Relaxed structures: In0.125Ga0.875P/Al0.1875Ga0.8125As0.625P0.375 on GaP(110)

Each layer is strained to the substrate's lattice, and an alloy is one quasirandom cell.

Bulk Al0.1875Ga0.8125As0.625P0.375, strained in its (110) plane (3 Al, 10 As, 13 Ga and 6 P atoms), relaxed in r2SCAN+rVV10:
32
Lattice="7.6863 0 0 0 10.87 0 0 0 8.0022" pbc="T T T"
Al 0.049 5.47 0.95
P 1.921 4.086 0.985
As 5.766 4.088 0.987
Ga 3.795 5.463 0.954
P 1.922 9.47 0.988
P 5.763 9.472 0.984
Al 0.002 10.804 0.995
Ga 3.84 10.801 0.993
Ga 1.923 2.782 2.948
As 0.016 1.317 2.985
As 3.828 1.319 2.987
Ga 5.763 2.735 2.999
As 0.015 6.792 2.987
As 3.828 6.792 2.989
Ga 1.924 8.237 3.003
Ga 5.762 8.192 2.952
As 1.922 4.081 5.015
As 5.764 4.085 5.016
Ga 0.003 5.514 5.048
P 1.922 9.469 5.017
As 5.766 9.474 5.015
Ga 3.793 10.848 5.008
Al 0.051 10.854 5.007
Ga 3.84 5.512 5.051
As 0.016 1.313 7.018
As 3.828 1.316 7.015
Ga 5.764 2.714 7.004
P 0.014 6.807 7.013
P 3.828 6.802 7.018
Ga 5.759 8.123 7.049
Ga 1.926 8.167 7.004
Ga 1.923 2.761 7.053

A superlattice of the two layers (6 Al, 20 As, 54 Ga, 4 In and 44 P atoms), relaxed in r2SCAN:
128
Lattice="7.6863 0 0 0 10.87 0 0 0 31.6364" pbc="T T T"
P 1.92 4.09 0.979
P 5.763 4.09 1.008
Ga 0.002 5.446 0.988
Ga 3.838 5.442 0.982
P 2.008 9.389 0.991
P 5.673 9.404 0.989
In 0.002 10.846 1.015
Ga 3.836 10.821 1.047
Ga 1.937 2.736 2.912
P 3.849 6.765 2.937
P 7.676 6.788 2.929
Ga 5.748 8.116 2.934
P 3.842 1.341 2.958
P 7.684 1.427 3.04
Ga 5.745 2.738 2.956
Ga 1.934 8.111 2.957
P 1.929 4.162 4.765
P 5.746 4.079 4.895
Ga 3.857 5.452 4.869
Ga 7.664 5.452 4.867
P 1.919 9.488 4.887
P 5.762 9.455 4.867
Ga 3.858 10.831 4.882
Ga 7.666 10.835 4.875
P 3.932 1.247 6.847
P 7.591 1.33 6.756
In 1.94 2.738 6.811
Ga 5.742 2.723 6.826
P 3.84 6.747 6.829
P 0 6.77 6.836
Ga 1.936 8.12 6.825
Ga 5.749 8.113 6.823
P 5.763 4.055 8.787
Ga 3.858 5.444 8.811
Ga 7.668 5.448 8.803
P 2.013 9.401 8.799
P 5.678 9.378 8.807
Ga 3.861 10.826 8.811
In 7.677 10.848 8.84
P 1.92 4.133 8.885
P 3.845 1.343 10.737
P 7.673 6.788 10.74
Ga 1.943 2.745 10.777
Ga 5.746 2.741 10.758
P 3.857 6.755 10.772
Ga 1.939 8.107 10.762
Ga 5.749 8.111 10.764
P 0.002 1.433 10.873
P 1.928 4.153 12.643
P 5.756 4.073 12.703
Ga 3.859 5.454 12.717
Ga 7.67 5.452 12.678
P 1.922 9.49 12.681
P 5.764 9.467 12.68
Ga 3.855 10.83 12.657
Ga 7.674 10.833 12.703
P 3.922 1.244 14.616
Ga 5.759 2.664 14.596
P 0.008 6.796 14.627
P 3.836 6.804 14.649
Ga 5.765 8.147 14.649
Ga 1.922 8.164 14.641
P 7.598 1.243 14.652
In 1.917 2.71 14.678
As 5.767 4.065 16.586
Al 0.027 5.489 16.591
Ga 3.819 5.486 16.601
P 1.923 9.503 16.599
P 5.767 9.469 16.611
Ga 3.862 10.822 16.571
Al 7.672 10.824 16.591
P 1.922 4.155 16.72
As 0.02 1.329 18.595
As 3.829 1.326 18.591
Ga 5.765 2.743 18.622
Ga 1.927 2.796 18.622
As 0.009 6.818 18.621
As 3.836 6.82 18.627
Ga 5.763 8.219 18.593
Ga 1.925 8.262 18.618
Al 0.055 0.004 20.622
As 5.766 4.1 20.638
P 1.921 9.484 20.641
Ga 3.792 10.864 20.625
As 1.925 4.099 20.673
Ga 0.005 5.531 20.681
Ga 3.843 5.529 20.683
As 5.768 9.501 20.651
As 0.019 1.333 22.632
As 3.828 1.333 22.641
Ga 5.765 2.732 22.633
P 0.014 6.822 22.649
P 3.833 6.819 22.647
Ga 1.927 8.181 22.633
Ga 1.925 2.779 22.701
Ga 5.762 8.142 22.68
P 1.922 4.107 24.626
As 5.768 4.099 24.627
Al 0.048 5.487 24.593
Ga 3.799 5.481 24.585
P 1.922 9.489 24.615
P 5.766 9.493 24.613
Al 0.003 10.821 24.605
Ga 3.842 10.818 24.626
As 0.019 1.323 26.595
As 3.827 1.325 26.633
Ga 5.765 2.739 26.641
Ga 1.924 2.79 26.575
As 0.016 6.811 26.632
As 3.83 6.826 26.608
Ga 5.767 8.217 26.582
Ga 1.921 8.264 26.637
As 1.93 4.108 28.621
Al 0.049 10.868 28.619
As 5.757 4.105 28.651
Ga 0 5.526 28.696
Ga 3.844 5.531 28.653
P 1.922 9.48 28.668
As 5.767 9.484 28.656
Ga 3.797 10.864 28.669
As 0.007 1.427 30.548
P 3.836 6.76 30.647
Ga 1.941 8.134 30.634
As 3.835 1.337 30.689
Ga 1.944 2.807 30.662
Ga 5.742 2.794 30.684
P 0.005 6.797 30.677
Ga 5.744 8.106 30.671
